Relaxed surfaces of Rb2Sn2S3 (I213)

Miller indices refer to the conventional cell with roughly a = 10.1 Å. A slab's termination, or an adsorbate's site, needn't be the most stable one. Unless it was free, the lattice is the bulk crystal's, which may come from another functional.

A (100) slab (12 Rb, 18 S and 12 Sn atoms), relaxed in r2SCAN+rVV10 with the first 14 atoms held:
42
Lattice="9.9457 0 0 0 9.9457 0 0 0 29.0759" pbc="T T F"
Rb 7.198 7.198 12.923
Rb 2.748 7.721 12.923
S 5.455 0 13.185
S 4.491 4.973 13.185
Rb 2.748 2.225 13.446
Rb 7.198 2.748 13.446
S 0 2.486 15.189
Sn 0.024 4.997 15.647
Sn 9.922 9.922 15.647
Sn 4.949 4.997 15.695
S 7.459 5.455 15.671
S 2.486 9.464 15.671
Sn 4.997 9.922 15.695
S 4.973 2.486 16.153
S 9.727 0.042 8.18
Rb 2.151 2.409 8.244
Rb 7.795 2.564 8.244
S 0.219 4.931 8.18
Rb 7.878 7.269 8.565
Rb 2.068 7.649 8.565
S 4.973 7.459 10.118
Sn 9.89 0.036 10.642
Sn 0.056 4.937 10.642
Sn 5.012 0.018 10.685
S 2.543 0.454 10.704
S 7.403 4.519 10.704
Sn 4.934 4.955 10.685
S 0 7.459 11.188
Rb 2.218 2.176 17.946
Rb 7.728 2.796 17.946
S 9.484 0.004 18.153
S 0.462 4.968 18.153
Rb 7.576 7.323 18.346
Rb 2.37 7.595 18.346
S 2.514 0.143 20.537
S 7.432 4.83 20.537
Sn 9.926 0.04 20.693
Sn 0.02 4.933 20.693
S 4.973 7.459 20.711
S 0 7.459 21.278
Sn 6.9 6.624 22.14
Sn 3.046 8.294 22.14
